Relaxed structures: P63/mmc WSe2(0001) on C2/m AlWO4(20-1)

8 cells of WSe2(0001) on 2 of AlWO4(20-1), with [1-100] along [010]; the film is strained by −0.1% and −4.5% in the plane and +1.6% along its normal. The learned potential PET-MAD placed the film on the substrate, for up to three pairs of terminations. DFT then relaxed up to 6 Å on each side of the interface, with the rest of the substrate held and the rest of the film rigid, and the same atoms of each slab alone.

The strained slab of P63/mmc WSe2(0001) alone (64 Se and 32 W atoms), relaxed in r2SCAN+rVV10:
96
Lattice="5.7096 0 0 0 12.6005 0 0 0 38.4" pbc="T T F"
Se 4.322 1 7.489
Se 1.467 2.575 7.489
Se 4.322 4.15 7.489
Se 1.467 5.725 7.489
Se 4.322 7.3 7.489
Se 1.467 8.875 7.489
Se 4.322 10.45 7.489
Se 1.467 12.025 7.489
W 0.5 1 9.181
W 3.355 2.575 9.181
W 0.5 4.15 9.181
W 3.355 5.725 9.181
W 0.5 7.3 9.181
W 3.355 8.875 9.181
W 0.5 10.45 9.181
W 3.355 12.025 9.181
Se 4.322 1 10.875
Se 1.467 2.575 10.875
Se 4.322 4.15 10.875
Se 1.467 5.725 10.875
Se 4.322 7.3 10.875
Se 1.467 8.875 10.875
Se 4.322 10.45 10.875
Se 1.467 12.025 10.875
Se 0.498 1 14.185
Se 3.352 2.575 14.185
Se 0.498 4.15 14.185
Se 3.352 5.725 14.185
Se 0.498 7.3 14.185
Se 3.352 8.875 14.185
Se 0.498 10.45 14.185
Se 3.352 12.025 14.185
W 4.32 1 15.881
W 1.465 2.575 15.881
W 4.32 4.15 15.881
W 1.465 5.726 15.881
W 4.32 7.301 15.881
W 1.465 8.876 15.881
W 4.32 10.451 15.881
W 1.465 12.026 15.881
Se 0.498 1.001 17.576
Se 3.353 2.576 17.576
Se 0.498 4.151 17.576
Se 3.353 5.726 17.576
Se 0.498 7.301 17.576
Se 3.353 8.876 17.576
Se 0.498 10.451 17.576
Se 3.353 12.026 17.576
Se 4.307 0.996 20.828
Se 1.452 2.571 20.828
Se 4.307 4.146 20.828
Se 1.452 5.722 20.828
Se 4.307 7.297 20.828
Se 1.452 8.872 20.828
Se 4.307 10.447 20.828
Se 1.452 12.022 20.828
W 0.485 0.996 22.523
W 3.34 2.571 22.523
W 0.485 4.146 22.523
W 3.34 5.721 22.523
W 0.485 7.296 22.523
W 3.34 8.871 22.523
W 0.485 10.446 22.523
W 3.34 12.021 22.523
Se 4.308 0.996 24.217
Se 1.453 2.571 24.217
Se 4.308 4.146 24.217
Se 1.453 5.721 24.217
Se 4.308 7.296 24.217
Se 1.453 8.871 24.217
Se 4.308 10.447 24.217
Se 1.453 12.021 24.217
Se 0.499 0.992 27.546
Se 3.353 2.567 27.546
Se 0.499 4.142 27.546
Se 3.353 5.717 27.546
Se 0.499 7.292 27.546
Se 3.353 8.867 27.546
Se 0.499 10.442 27.546
Se 3.353 12.018 27.546
W 4.322 0.993 29.236
W 1.467 2.568 29.236
W 4.322 4.144 29.236
W 1.467 5.719 29.236
W 4.322 7.294 29.236
W 1.467 8.869 29.236
W 4.322 10.444 29.236
W 1.467 12.019 29.236
Se 0.504 0.993 30.931
Se 3.359 2.569 30.931
Se 0.504 4.144 30.931
Se 3.359 5.719 30.931
Se 0.504 7.294 30.931
Se 3.359 8.869 30.931
Se 0.504 10.444 30.931
Se 3.359 12.019 30.931
